Relaxed point defects in Sr3Sn4Se7 (P1)

Each is one defect in a periodic cell, named by the atoms that it adds and removes. Nearby atoms may have rearranged, and its site needn't be the most stable one. Unless it was free, the lattice is the bulk crystal's, which may come from another functional.

One Se vacancy (Se41Sn24Sr18, charge +2), relaxed in r2SCAN:
83
Lattice="2.4952 12.1965 0.0231 1.8325 -0.3369 13.0581 14.5672 -6.0432 0.0007" pbc="T T T"
Se 12.411 4.12 0.384
Se 10.99 -2.001 0.642
Sn 12.839 6.881 0.836
Sn 11.523 0.714 0.869
Se 6.573 -1.331 1.152
Sr 7.289 1.689 1.255
Sr 8.567 7.791 1.298
Se 8.137 4.706 1.41
Se 2.388 -0.649 1.893
Se 3.603 5.444 1.882
Sn 3.064 2.696 2.033
Sn 4.28 8.837 2.051
Se 13.848 0.425 2.412
Se 15.107 6.52 2.422
Sr 13.383 -2.648 2.498
Sr 14.61 3.446 2.486
Se 9.732 0.951 3.099
Se 10.999 7.037 3.074
Sn 10.216 4.346 3.196
Sn 9.225 -1.78 3.271
Sr 4.836 -0.982 3.701
Se 5.315 2.096 3.671
Sr 6.065 5.088 3.681
Se 6.504 8.206 3.781
Se 1.337 3.108 4.275
Se 2.578 9.222 4.267
Sn 2.016 5.763 4.37
Sn 3.197 11.896 4.456
Se 11.468 -2.307 4.98
Sr 12.149 0.724 4.992
Sr 13.411 6.785 5.015
Se 13.036 3.699 5.219
Se 7.285 -1.7 5.545
Se 8.529 4.393 5.483
Sn 7.968 1.646 5.757
Sn 9.249 7.776 5.794
Se 2.94 -0.852 6.144
Sn 3.755 2.503 6.126
Se 4.202 5.23 6.12
Sn 5.009 8.618 6.104
Sn 13.849 -2.739 6.936
Se 14.538 -0.086 6.926
Sn 15.13 3.456 6.945
Se 15.79 6.09 6.873
Se 10.214 0.965 7.427
Se 11.472 7.065 7.452
Sn 9.712 -1.837 7.554
Sn 10.993 4.251 7.588
Se 6.058 1.996 7.896
Se 7.262 8.095 7.9
Sr 5.489 -1.085 8.031
Sr 6.738 5.009 8.019
Se 16.376 -3.143 8.724
Sn 16.66 -0.359 8.745
Sn 15.793 -5.961 8.862
Se 12.063 -2.405 9.168
Se 13.269 3.717 9.212
Sr 12.711 0.63 9.34
Sr 14.004 6.72 9.333
Se 7.85 -1.719 9.975
Se 9.094 4.375 9.967
Sn 8.551 1.556 10.124
Sn 9.837 7.663 10.138
Se 3.487 -0.665 10.395
Sr 4.318 2.347 10.552
Se 5.079 5.399 10.65
Sr 5.695 8.432 10.653
Se 15.179 -0.035 11.089
Se 16.521 6.193 11.099
Sn 15.937 3.434 11.321
Sn 14.632 -2.765 11.376
Se 10.795 1.031 11.727
Se 12.06 7.133 11.743
Sr 10.339 -2.061 11.8
Sr 11.581 4.043 11.814
Sn 7.293 5.016 12.323
Se 6.717 1.654 12.393
Se 7.999 7.725 12.432
Sn 6.248 -1.092 12.494
Se 16.899 -3.297 12.939
Se 18.168 2.798 12.926
Sr 1.844 -0.332 13.043
Sr 17.621 -0.284 13.039

One Se vacancy (Se41Sn24Sr18, charge -2), relaxed in r2SCAN:
83
Lattice="2.4952 12.1965 0.0231 1.8325 -0.3369 13.0581 14.5672 -6.0432 0.0007" pbc="T T T"
Se 2 9.137 0.082
Se 10.816 -2.364 0.7
Se 12.004 3.738 0.846
Sn 12.823 7.078 0.811
Sn 11.539 1.004 0.873
Se 7.736 4.809 1.12
Sr 8.568 7.816 1.179
Se 6.794 -1.339 1.274
Sr 7.259 1.719 1.262
Se 2.434 -0.598 1.758
Sn 4.253 8.879 1.871
Se 3.557 5.494 2.01
Sn 3.054 2.766 2.101
Se 13.835 0.439 2.415
Se 15.124 6.525 2.422
Sr 13.327 -2.65 2.475
Sr 14.612 3.443 2.49
Sn 9.113 -1.776 3.043
Se 11.07 7.191 3.037
Se 9.723 1.072 3.067
Sn 10.483 4.352 3.139
Sr 4.838 -1.01 3.657
Se 5.299 2.133 3.705
Sr 6.103 5.157 3.743
Se 6.897 8.15 3.702
Se 2.673 9.235 4.137
Se 1.281 3.159 4.286
Sn 1.953 5.834 4.453
Sn 3.135 11.885 4.598
Se 12.584 3.805 4.892
Se 11.533 -2.353 5.001
Sr 12.116 0.697 4.99
Sr 13.453 6.774 4.999
Se 7.179 -1.695 5.557
Sn 8.95 7.856 5.584
Se 8.484 4.372 5.744
Sn 7.933 1.71 5.801
Se 2.953 -0.838 6.101
Sn 3.665 2.532 6.247
Se 4.172 5.247 6.171
Sn 4.731 8.68 6.296
Sn 13.889 -2.696 6.915
Se 14.461 -0.092 6.859
Se 15.991 5.611 6.949
Sn 9.721 -1.909 7.429
Se 10.191 0.886 7.404
Sn 11.116 4.315 7.392
Se 11.66 6.972 7.428
Sn 16.761 3.047 7.945
Sr 5.458 -1.107 8.048
Se 5.958 1.99 7.96
Se 7.205 8.104 7.989
Sr 6.676 5.03 8.113
Se 16.405 -2.871 8.742
Sn 16.876 -0.15 8.826
Sn 18.167 5.716 8.78
Se 12.046 -2.397 9.171
Sr 12.721 0.651 9.297
Sr 14.067 6.673 9.293
Se 13.306 3.691 9.428
Se 7.862 -1.718 9.906
Sn 9.819 7.705 10.012
Se 9.007 4.387 10.073
Sn 8.511 1.581 10.16
Se 4.727 5.471 10.472
Sr 5.479 8.478 10.538
Sr 4.254 2.379 10.568
Se 3.789 -0.708 10.652
Sn 15.792 3.411 10.758
Sn 14.728 -2.745 11.139
Se 15.159 -0.006 11.123
Se 16.479 6.092 11.074
Se 10.778 1.041 11.73
Se 12.111 7.14 11.688
Sr 10.329 -2.052 11.771
Sr 11.542 4.063 11.856
Se 8.005 7.801 12.231
Sn 6.041 -1.074 12.397
Se 6.689 1.687 12.386
Sn 7.459 5.039 12.385
Se 16.861 -3.285 12.933
Sr 17.622 -0.259 13.051
Sr 18.881 5.807 13.057

One Sr vacancy (Se42Sn24Sr17, charge -2), relaxed in r2SCAN:
83
Lattice="2.4952 12.1965 0.0231 1.8325 -0.3369 13.0581 14.5672 -6.0432 0.0007" pbc="T T T"
Se 10.789 -2.338 0.803
Se 12.075 3.741 0.76
Sn 12.843 7.107 0.91
Sn 11.646 0.984 0.982
Se 6.56 -1.31 1.132
Sr 7.307 1.708 1.229
Se 8.087 4.728 1.327
Sr 8.543 7.794 1.272
Sn 3.124 2.638 1.928
Se 3.551 5.363 1.946
Se 2.306 -0.697 1.976
Sn 4.29 8.79 2.079
Se 13.934 0.442 2.396
Sr 13.319 -2.559 2.535
Sr 14.545 3.419 2.549
Se 15.124 6.558 2.453
Se 9.764 1.124 3.089
Sn 10.406 4.308 3.059
Se 11.006 7.163 3.07
Sn 9.321 -1.65 3.213
Sr 4.84 -1.028 3.707
Se 5.308 2.066 3.653
Sr 6.093 5.066 3.677
Se 6.538 8.173 3.711
Se 2.522 9.226 4.314
Se 15.777 -2.899 4.391
Sn 1.916 5.788 4.357
Sn 3.199 11.894 4.445
Se 11.419 -2.206 5.007
Sr 13.401 6.897 5.012
Se 12.802 3.873 5.106
Se 7.177 -1.752 5.62
Se 8.468 4.334 5.573
Sn 8.128 1.648 5.679
Sn 9.241 7.787 5.782
Se 2.944 -0.889 6.15
Se 4.219 5.222 6.115
Sn 3.793 2.502 6.159
Sn 4.955 8.586 6.251
Sn 14.142 -2.617 6.845
Sn 15.099 3.493 6.808
Se 15.764 6.131 6.866
Se 14.751 0.035 6.985
Sn 11.133 4.247 7.316
Sn 9.892 -1.812 7.376
Se 11.499 7.144 7.434
Se 10.162 1.086 7.57
Se 5.982 1.957 7.916
Se 7.231 8.054 7.957
Sr 5.457 -1.116 8.077
Sr 6.721 4.956 8.054
Sn 16.872 -0.123 8.737
Se 16.282 -3.324 8.773
Se 17.578 2.786 8.805
Sn 18.213 5.9 8.845
Se 12.043 -2.351 9.189
Sr 12.763 0.65 9.244
Se 13.317 3.735 9.183
Sr 14.018 6.761 9.313
Sn 8.633 1.574 9.977
Se 7.765 -1.682 10.103
Se 9.049 4.39 10.052
Sn 9.803 7.711 10.162
Se 3.514 -0.7 10.472
Sr 4.28 2.315 10.55
Sr 5.53 8.41 10.595
Se 5.084 5.33 10.682
Sn 14.757 -2.742 11.119
Se 15.239 0.013 11.054
Sn 16.04 3.332 11.132
Se 16.49 6.098 11.101
Se 10.804 1.05 11.661
Se 12.065 7.15 11.733
Sr 10.346 -2.032 11.803
Sr 11.607 4.045 11.811
Sn 7.376 4.955 12.292
Se 7.969 7.767 12.412
Sn 6.222 -1.108 12.455
Se 6.593 1.717 12.557
Se 16.875 -3.3 12.935
Sr 17.638 -0.292 13.038
Se 18.14 2.8 12.977
Sr 18.873 5.814 13.073

One Sn vacancy (Se42Sn23Sr18, charge -2), relaxed in r2SCAN:
83
Lattice="2.4952 12.1965 0.0231 1.8325 -0.3369 13.0581 14.5672 -6.0432 0.0007" pbc="T T T"
Sn 11.448 0.997 0.68
Se 12.082 3.749 0.748
Se 10.796 -2.356 0.76
Sn 12.84 7.083 0.838
Se 7.828 4.797 1.148
Se 6.569 -1.298 1.152
Sr 7.291 1.72 1.222
Sr 8.528 7.815 1.25
Sn 3.168 2.621 1.899
Se 2.311 -0.693 1.986
Se 3.58 5.373 1.95
Sn 4.294 8.777 2.086
Se 15.122 6.533 2.42
Sr 13.365 -2.626 2.467
Sr 14.609 3.431 2.49
Se 14.125 0.377 2.581
Se 9.778 1.064 3.014
Se 11.022 7.149 3.039
Sn 9.287 -1.744 3.129
Sn 10.538 4.319 3.132
Sr 4.847 -1.009 3.724
Se 5.322 2.075 3.666
Sr 6.084 5.068 3.743
Se 6.547 8.179 3.711
Sn 1.839 5.798 4.284
Se 2.548 9.218 4.312
Se 15.746 -2.904 4.419
Sn 3.239 11.896 4.424
Se 11.419 -2.28 4.931
Se 12.665 3.818 4.918
Sr 12.158 0.731 4.981
Sr 13.395 6.831 4.992
Se 7.188 -1.77 5.617
Se 8.502 4.317 5.639
Sn 8.01 1.638 5.835
Sn 9.199 7.776 5.796
Se 2.95 -0.907 6.163
Sn 3.815 2.533 6.201
Se 4.304 5.202 6.233
Sn 4.97 8.563 6.212
Sn 14.108 -2.653 6.804
Se 14.487 0.005 6.878
Se 15.729 6.07 6.885
Sn 15.245 3.434 6.993
Se 10.236 0.972 7.436
Se 11.467 7.042 7.424
Sn 10.941 4.279 7.549
Sn 9.766 -1.763 7.577
Se 6.037 1.917 7.938
Se 7.251 8.032 7.955
Sr 5.494 -1.136 8.091
Sr 6.761 4.909 8.109
Sn 15.766 -6.205 8.827
Se 16.319 -3.256 8.766
Sn 17.041 -0.145 8.776
Se 17.538 2.838 8.775
Se 12.002 -2.362 9.229
Se 13.34 3.719 9.217
Sr 12.728 0.629 9.329
Sr 14.005 6.76 9.334
Se 9.182 4.606 10.011
Se 7.821 -1.575 10.064
Sn 9.793 7.616 10.146
Se 3.507 -0.691 10.445
Se 4.779 5.407 10.46
Sr 4.334 2.318 10.551
Sr 5.527 8.416 10.565
Sn 14.773 -2.713 11.1
Se 15.276 0.027 11.059
Se 16.496 6.108 11.104
Sn 16.008 3.353 11.173
Sr 10.306 -2.012 11.796
Sr 11.592 4.046 11.811
Se 12.072 7.141 11.754
Se 11.143 0.99 11.987
Sn 7.587 4.977 12.325
Sn 6.301 -1.052 12.384
Se 7.965 7.77 12.392
Se 6.583 1.727 12.599
Se 16.891 -3.309 12.899
Se 18.158 2.792 12.946
Sr 3.092 5.739 13.056
Sr 4.33 11.849 13.056

One interstitial Se atom (Se43Sn24Sr18, charge -2), relaxed in r2SCAN:
85
Lattice="2.4952 12.1965 0.0231 1.8325 -0.3369 13.0581 14.5672 -6.0432 0.0007" pbc="T T T"
Sn 11.608 1.067 0.577
Se 12.089 3.744 0.739
Sn 12.906 7.063 0.678
Se 10.582 -2.381 0.844
Se 6.476 -1.323 1.137
Se 7.8 4.776 1.133
Sr 7.356 1.673 1.193
Sr 8.515 7.785 1.252
Se 3.713 5.551 1.747
Sn 2.971 2.82 1.778
Se 2.406 -0.599 1.853
Sn 4.258 8.873 2.129
Sr 13.198 -2.53 2.429
Se 15.073 6.6 2.386
Sr 14.619 3.514 2.519
Se 14.146 0.472 2.602
Sn 9.096 -1.991 3.229
Se 9.77 1.406 3.154
Sn 10.443 4.147 3.209
Se 5.215 2.106 3.291
Se 10.892 7.499 3.252
Sr 6.035 5.051 3.715
Se 6.538 8.153 3.731
Sr 4.786 -0.986 3.755
Se 1.24 3.26 3.789
Sn 16.352 -0.205 4.286
Se 2.528 9.158 4.292
Sn 3.26 11.984 4.686
Se 11.313 -2.273 4.905
Sr 12.189 0.725 4.945
Se 12.648 3.816 4.914
Sr 13.361 6.861 4.957
Sn 8.178 1.614 5.624
Se 8.475 4.306 5.602
Se 7.097 -1.769 5.663
Sn 9.247 7.747 5.687
Sn 4.581 2.066 6.059
Sn 4.946 8.156 6.224
Se 4.322 4.689 6.266
Se 5.308 10.779 6.279
Se 1.978 1.671 6.505
Se 14.585 -0.083 6.766
Se 15.729 5.996 6.786
Sn 15.331 3.332 6.963
Sn 14.275 -2.776 7.095
Se 10.282 0.977 7.347
Se 11.51 7.084 7.415
Sn 9.723 -1.872 7.501
Sn 10.993 4.268 7.518
Se 7.148 7.979 8.024
Sr 5.424 -1.152 8.098
Sr 6.765 4.896 8.156
Sn 1.349 -0.207 8.545
Se 6.392 1.827 8.469
Se 17.48 2.935 8.837
Sn 17.033 -0.188 8.869
Se 11.958 -2.337 9.2
Se 13.328 3.718 9.167
Se 16.068 -2.856 9.272
Sr 12.801 0.627 9.262
Sr 14.033 6.765 9.3
Se 7.797 -1.774 9.966
Se 9.198 4.335 9.974
Sn 8.508 1.562 10.125
Sn 9.76 7.653 10.124
Se 3.481 -0.634 10.427
Se 4.752 5.428 10.507
Sr 4.246 2.367 10.634
Sr 5.482 8.463 10.573
Se 15.222 0.337 11.182
Sn 15.983 3.44 11.198
Se 16.339 6.397 11.329
Sn 14.521 -2.564 11.403
Se 12.04 7.133 11.698
Sr 10.265 -2.042 11.773
Sr 11.635 4.05 11.812
Se 11.239 0.961 11.957
Se 6.777 1.663 12.349
Se 7.952 7.779 12.381
Sn 6.139 -1.104 12.52
Sn 7.438 5.007 12.522
Se 16.755 -3.19 12.934
Sr 16.359 -6.294 13.042
Se 18.123 2.883 12.954
Sr 17.63 -0.203 13.068

One interstitial Sr atom (Se42Sn24Sr19, charge +2), relaxed in r2SCAN:
85
Lattice="2.4952 12.1965 0.0231 1.8325 -0.3369 13.0581 14.5672 -6.0432 0.0007" pbc="T T T"
Se 10.693 -2.378 0.664
Sn 11.542 0.976 0.83
Se 12.079 3.726 0.786
Sn 12.78 7.011 0.812
Se 6.529 -1.291 1.122
Se 7.809 4.805 1.082
Sr 7.211 1.732 1.204
Sr 8.525 7.826 1.252
Sn 3.092 2.627 1.811
Se 2.427 -0.613 1.928
Se 3.755 5.497 1.894
Sn 4.431 8.793 1.922
Sr 13.223 -2.801 2.158
Se 15.042 6.466 2.373
Se 13.778 0.372 2.467
Sr 14.608 3.396 2.536
Se 9.66 1.093 2.936
Sn 9.297 -1.723 3.055
Sn 10.541 4.436 3.118
Se 11.01 7.212 3.058
Sr 4.938 -0.973 3.732
Sr 6.272 5.113 3.718
Se 6.637 8.231 3.747
Se 5.382 2.128 3.76
Se 1.292 2.495 3.929
Se 2.681 8.871 4.137
Sn 2.554 6.229 4.187
Sn 0.866 -0.188 4.309
Se 11.505 -2.116 4.757
Se 12.652 3.992 4.905
Sr 14.463 -1.262 5.032
Sr 11.8 1.067 5.027
Sr 13.422 6.98 4.999
Se 7.309 -1.772 5.723
Sn 7.842 1.685 5.744
Se 8.538 4.322 5.695
Sn 9.221 7.73 5.795
Sn 3.791 2.513 6.044
Se 3.022 -0.608 6.088
Se 4.385 5.518 6.067
Sn 5.09 8.645 6.149
Se 14.318 0.829 6.956
Se 15.785 6.556 7.005
Sn 15.177 3.361 7.151
Se 11.458 6.98 7.448
Sn 13.9 -3.158 7.499
Sn 9.544 -1.848 7.492
Se 10.078 0.848 7.538
Sn 10.973 4.268 7.459
Se 5.922 1.993 7.854
Se 7.259 8.077 7.931
Sr 5.423 -1.097 8.066
Sr 6.717 5.003 8.08
Se 17.428 2.66 8.845
Se 16.189 -3.539 8.939
Sn 16.97 -0.117 8.888
Sn 18.248 5.843 8.958
Se 13.375 3.692 9.284
Sr 12.692 0.63 9.42
Sr 13.964 6.695 9.429
Se 12.224 -2.492 9.476
Se 7.824 -1.707 9.917
Se 9.103 4.403 9.986
Sn 8.549 1.576 10.084
Sn 9.796 7.641 10.09
Se 4.695 5.397 10.415
Se 3.534 -0.733 10.479
Sr 4.281 2.3 10.52
Sr 5.487 8.391 10.553
Se 15.238 -0.066 11.12
Se 16.481 6.028 11.166
Sn 14.714 -2.808 11.275
Sn 15.974 3.284 11.278
Se 10.737 1.037 11.729
Se 11.995 7.129 11.741
Sr 10.235 -2.054 11.806
Sr 11.595 4.029 11.818
Se 6.676 1.616 12.333
Se 7.977 7.758 12.332
Sn 6.219 -1.101 12.428
Sn 7.56 5.023 12.378
Se 2.536 2.678 12.999
Se 18.201 2.74 13.014
Sr 3.085 5.729 13.066
Sr 4.341 11.791 13.07

One interstitial Sn atom (Se42Sn25Sr18, charge +4), loosely relaxed in r2SCAN:
85
Lattice="2.4952 12.1965 0.0231 1.8325 -0.3369 13.0581 14.5672 -6.0432 0.0007" pbc="T T T"
Sr 15.792 0.032 0.013
Sr 2.503 12.156 0.034
Se 10.774 -2.368 0.686
Sn 11.564 0.992 0.833
Se 12.081 3.758 0.764
Sn 12.819 7.02 0.835
Se 6.558 -1.319 1.1
Se 7.81 4.786 1.1
Sr 7.247 1.71 1.212
Sr 8.543 7.804 1.252
Se 2.381 -0.735 1.946
Sn 3.121 2.602 1.912
Sn 4.432 8.728 1.945
Se 3.614 5.411 2.016
Sr 13.257 -2.725 2.335
Se 13.784 0.413 2.445
Se 15.049 6.488 2.414
Sr 14.584 3.423 2.533
Sn 9.276 -1.7 3.033
Se 9.696 1.077 2.98
Se 11 7.156 3.05
Sn 10.507 4.404 3.109
Sr 4.91 -1.009 3.724
Se 5.295 2.103 3.698
Sr 6.224 5.08 3.737
Se 6.577 8.19 3.728
Se 1.272 2.454 4.002
Sn 2.474 6.141 4.291
Se 2.568 8.78 4.28
Sn 3.343 11.939 4.33
Se 11.352 -2.155 4.85
Sr 11.938 0.913 4.995
Se 12.591 3.936 4.969
Sr 13.377 6.931 4.999
Sn 14.604 -1.26 5.088
Se 7.293 -1.763 5.658
Se 8.542 4.334 5.655
Sn 7.91 1.684 5.763
Sn 9.219 7.754 5.781
Se 2.963 -0.752 6.123
Sn 3.758 2.49 6.092
Se 4.257 5.348 6.126
Sn 5.085 8.653 6.211
Se 14.52 0.724 6.94
Se 15.888 6.549 6.924
Sn 15.26 3.382 7.072
Sn 13.975 -3.106 7.352
Sn 9.64 -1.836 7.38
Sn 11.026 4.29 7.413
Se 10.104 0.922 7.498
Se 11.441 7.052 7.485
Se 5.932 1.999 7.857
Se 7.283 8.077 7.94
Sr 5.451 -1.098 8.053
Sr 6.737 4.996 8.08
Se 16.249 -3.144 8.826
Se 17.506 2.967 8.805
Sn 16.924 -0.237 8.943
Sn 18.246 5.758 8.98
Se 12.197 -2.412 9.222
Se 13.403 3.724 9.184
Sr 12.717 0.678 9.355
Sr 13.995 6.734 9.38
Se 7.835 -1.697 9.954
Sn 8.533 1.594 10.123
Se 9.041 4.435 10.078
Sn 9.817 7.669 10.115
Se 4.708 5.38 10.431
Se 3.54 -0.749 10.475
Sr 4.267 2.295 10.538
Sr 5.509 8.396 10.571
Se 15.204 -0.006 11.145
Se 16.472 6.078 11.163
Sn 14.734 -2.742 11.287
Sn 15.991 3.345 11.295
Se 10.757 1.048 11.684
Se 12.032 7.142 11.706
Sr 10.321 -2.055 11.774
Sr 11.612 4.05 11.795
Sn 6.286 -1.146 12.368
Se 6.664 1.594 12.37
Sn 7.571 5.021 12.383
Se 7.939 7.764 12.409
Se 16.944 -3.331 12.948
Se 18.163 2.764 12.994

One interstitial Sn atom (Se42Sn25Sr18, charge +2), loosely relaxed in r2SCAN:
85
Lattice="2.4952 12.1965 0.0231 1.8325 -0.3369 13.0581 14.5672 -6.0432 0.0007" pbc="T T T"
Sr 2.494 12.173 0.024
Se 10.768 -2.359 0.719
Sn 11.538 1.006 0.814
Se 12.05 3.757 0.779
Sn 12.82 7.056 0.83
Se 6.553 -1.314 1.099
Se 7.826 4.783 1.094
Sr 7.251 1.706 1.204
Sr 8.539 7.806 1.24
Sn 3.122 2.565 1.949
Se 2.35 -0.695 1.984
Se 3.627 5.404 2.004
Sn 4.417 8.753 1.955
Sr 13.265 -2.712 2.373
Se 13.781 0.426 2.404
Se 15.068 6.5 2.412
Sr 14.577 3.432 2.512
Se 9.693 1.081 2.979
Sn 9.227 -1.74 3.071
Sn 10.5 4.392 3.115
Se 10.995 7.186 3.051
Sr 4.903 -1.014 3.712
Se 5.336 2.094 3.71
Sr 6.246 5.073 3.716
Se 6.597 8.188 3.725
Se 1.292 2.459 4.058
Se 2.581 8.789 4.236
Sn 2.506 6.139 4.287
Sn 3.325 11.95 4.376
Se 11.331 -2.189 4.895
Se 12.613 3.913 4.938
Sr 11.951 0.887 4.966
Sr 13.375 6.904 4.979
Sn 14.621 -1.214 5.069
Se 7.249 -1.757 5.664
Se 8.516 4.335 5.692
Sn 7.924 1.674 5.779
Sn 9.225 7.75 5.777
Se 2.992 -0.756 6.115
Sn 3.78 2.496 6.096
Se 4.323 5.35 6.101
Sn 5.106 8.653 6.207
Se 14.448 0.753 6.931
Se 15.832 6.606 6.913
Sn 15.255 3.36 7.108
Sn 9.668 -1.858 7.339
Sn 13.964 -3.074 7.351
Se 10.143 0.893 7.446
Sn 11.01 4.268 7.39
Se 11.459 7.017 7.435
Se 5.953 1.993 7.897
Se 7.265 8.08 7.955
Sr 5.449 -1.097 8.075
Sr 6.732 4.997 8.102
Se 17.476 2.748 8.834
Se 16.232 -3.414 8.857
Sn 16.979 -0.084 8.919
Sn 18.276 5.914 8.957
Se 12.131 -2.404 9.216
Se 13.385 3.72 9.202
Sr 12.711 0.663 9.361
Sr 13.984 6.735 9.373
Se 7.799 -1.701 10.006
Sn 8.535 1.572 10.116
Se 9.047 4.398 10.058
Sn 9.809 7.684 10.125
Se 4.723 5.421 10.447
Se 3.53 -0.696 10.476
Sr 4.267 2.327 10.552
Sr 5.508 8.425 10.581
Se 15.229 -0.002 11.11
Se 16.483 6.095 11.146
Sn 14.737 -2.769 11.263
Sn 15.984 3.338 11.258
Se 10.785 1.038 11.707
Se 12.043 7.138 11.724
Sr 10.309 -2.059 11.783
Sr 11.601 4.048 11.789
Se 6.697 1.634 12.34
Sn 6.259 -1.126 12.37
Sn 7.556 4.996 12.381
Se 7.969 7.756 12.37
Se 16.939 -3.315 12.964
Se 18.168 2.779 12.997
Sr 17.624 -0.293 13.06

Se in place of one Sn atom (Se43Sn23Sr18, charge +2), loosely relaxed in r2SCAN:
84
Lattice="2.4952 12.1965 0.0231 1.8325 -0.3369 13.0581 14.5672 -6.0432 0.0007" pbc="T T T"
Se 10.914 -2.347 0.67
Se 12.106 3.757 0.687
Sn 11.61 0.978 0.807
Sn 12.882 7.079 0.814
Se 6.582 -1.308 1.097
Se 7.809 4.781 1.124
Sr 7.302 1.702 1.17
Sr 8.547 7.804 1.201
Se 3.737 6.285 1.867
Se 4.715 11.063 1.908
Se 13.867 0.416 2.403
Se 15.14 6.523 2.421
Sr 13.39 -2.669 2.473
Sr 14.58 3.443 2.473
Se 3.277 2.558 2.592
Sn 4.336 8.636 2.612
Se 9.718 1.063 3.022
Sn 9.23 -1.739 3.093
Sn 10.469 4.364 3.119
Se 10.979 7.164 3.051
Sr 4.79 -1.019 3.649
Sr 5.996 5.054 3.648
Se 5.374 2.02 3.808
Se 6.601 8.131 3.775
Se 1.488 2.781 4.184
Se 17.019 2.892 4.418
Sn 1.931 5.882 4.563
Sn 3.157 11.878 4.585
Se 11.375 -2.272 4.878
Sr 12.115 0.74 4.906
Se 12.611 3.825 4.91
Sr 13.391 6.827 4.927
Se 7.237 -1.734 5.518
Se 8.46 4.387 5.542
Sn 7.976 1.721 5.726
Sn 9.299 7.764 5.732
Se 2.928 -0.824 6.167
Se 4.172 5.302 6.177
Sn 3.672 2.564 6.466
Sn 4.968 8.63 6.517
Se 14.537 0.013 6.752
Se 15.781 6.084 6.794
Sn 14.081 -2.654 7.028
Sn 15.275 3.433 7.091
Sn 9.766 -1.838 7.287
Se 10.182 0.95 7.301
Sn 11.014 4.275 7.34
Se 11.492 7.047 7.337
Sr 5.497 -1.1 8.043
Se 6.019 2.002 7.957
Se 7.28 8.097 8.02
Sr 6.741 5.023 8.062
Se 16.362 -3.078 8.735
Se 17.615 3.013 8.772
Sn 17 -0.189 8.933
Sn 18.243 5.875 8.934
Se 12.146 -2.379 9.024
Se 13.32 3.734 9.111
Sr 12.771 0.65 9.253
Sr 14.028 6.742 9.278
Se 7.847 -1.688 10.007
Se 9.068 4.427 10.024
Sn 8.536 1.609 10.149
Sn 9.817 7.678 10.141
Se 3.517 -0.679 10.432
Se 4.754 5.414 10.448
Sr 4.29 2.34 10.608
Sr 5.532 8.443 10.631
Se 15.191 0.021 11.145
Se 16.446 6.129 11.163
Sn 14.743 -2.749 11.346
Sn 15.934 3.361 11.324
Se 10.843 1.044 11.666
Se 12.118 7.146 11.702
Sr 10.381 -2.044 11.759
Sr 11.592 4.063 11.776
Sn 6.319 -1.114 12.327
Se 6.749 1.663 12.348
Se 8.026 7.77 12.329
Sn 7.547 5.027 12.374
Se 18.08 2.796 12.945
Se 16.917 -3.308 12.976
Sr 17.633 -0.281 13.04
Sr 4.321 11.832 13.052

Sn in place of one Se atom (Se41Sn25Sr18, charge -2), loosely relaxed in r2SCAN:
84
Lattice="2.4952 12.1965 0.0231 1.8325 -0.3369 13.0581 14.5672 -6.0432 0.0007" pbc="T T T"
Sr 15.808 0.06 0.019
Sr 2.521 12.183 0.028
Se 10.818 -2.353 0.753
Sn 11.604 1.008 0.841
Se 12.011 3.752 0.849
Sn 12.871 7.078 0.815
Se 6.604 -1.299 1.111
Se 7.802 4.788 1.086
Sr 7.287 1.719 1.237
Sr 8.596 7.797 1.195
Se 2.42 -0.646 1.899
Se 3.582 5.447 1.979
Sn 3.079 2.727 2.113
Sn 4.423 8.821 2.117
Se 13.855 0.449 2.428
Se 15.138 6.54 2.429
Sr 13.348 -2.639 2.488
Sr 14.605 3.46 2.535
Se 11.029 7.195 3.02
Sn 9.239 -1.772 3.105
Se 9.728 1.071 3.076
Sn 10.427 4.36 3.109
Se 6.727 8.172 3.574
Sr 4.858 -1.029 3.711
Se 5.328 2.096 3.708
Sr 6.091 5.135 3.715
Se 1.301 3.119 4.289
Se 2.614 9.199 4.261
Sn 1.971 5.808 4.497
Sn 3.211 11.876 4.53
Se 11.378 -2.262 4.902
Se 12.503 3.861 4.864
Sr 12.146 0.753 4.991
Sr 13.387 6.839 4.962
Se 7.205 -1.772 5.639
Sn 7.927 1.689 5.749
Se 8.371 4.332 5.659
Sn 9.14 7.771 5.745
Se 2.973 -0.834 6.183
Se 4.184 5.234 6.177
Sn 3.682 2.502 6.299
Sn 4.928 8.611 6.457
Se 14.524 -0.051 6.835
Se 15.786 6.088 6.768
Sn 15.307 3.362 6.912
Sn 14.088 -2.716 7.014
Sn 9.769 -1.842 7.408
Se 10.232 0.943 7.402
Sn 11.044 4.281 7.403
Se 11.512 7.056 7.391
Se 5.954 1.953 7.98
Se 7.311 8.034 8.042
Sr 5.458 -1.135 8.094
Sr 6.673 4.972 8.111
Sn 17.528 2.828 8.674
Se 16.271 -3.338 8.752
Sn 17.048 -0.095 8.919
Sn 18.278 5.8 8.903
Se 13.271 3.716 9.111
Se 12.088 -2.396 9.152
Sr 12.801 0.629 9.284
Sr 14.074 6.698 9.265
Se 7.848 -1.712 10.002
Sn 8.552 1.587 10.137
Se 9.052 4.388 10.051
Sn 9.839 7.688 10.111
Se 3.569 -0.7 10.512
Se 4.8 5.397 10.543
Sr 4.244 2.333 10.574
Sr 5.562 8.413 10.651
Sn 14.79 -2.749 11.135
Se 16.518 6.171 11.147
Se 15.204 0.022 11.176
Sn 16.098 3.399 11.203
Se 10.831 1.041 11.7
Se 12.154 7.128 11.693
Sr 10.371 -2.054 11.763
Sr 11.627 4.047 11.769
Se 8.057 7.785 12.34
Se 6.731 1.681 12.36
Sn 7.506 5.015 12.418
Sn 6.24 -1.105 12.451
Se 16.89 -3.295 12.958
Se 18.183 2.799 13.03
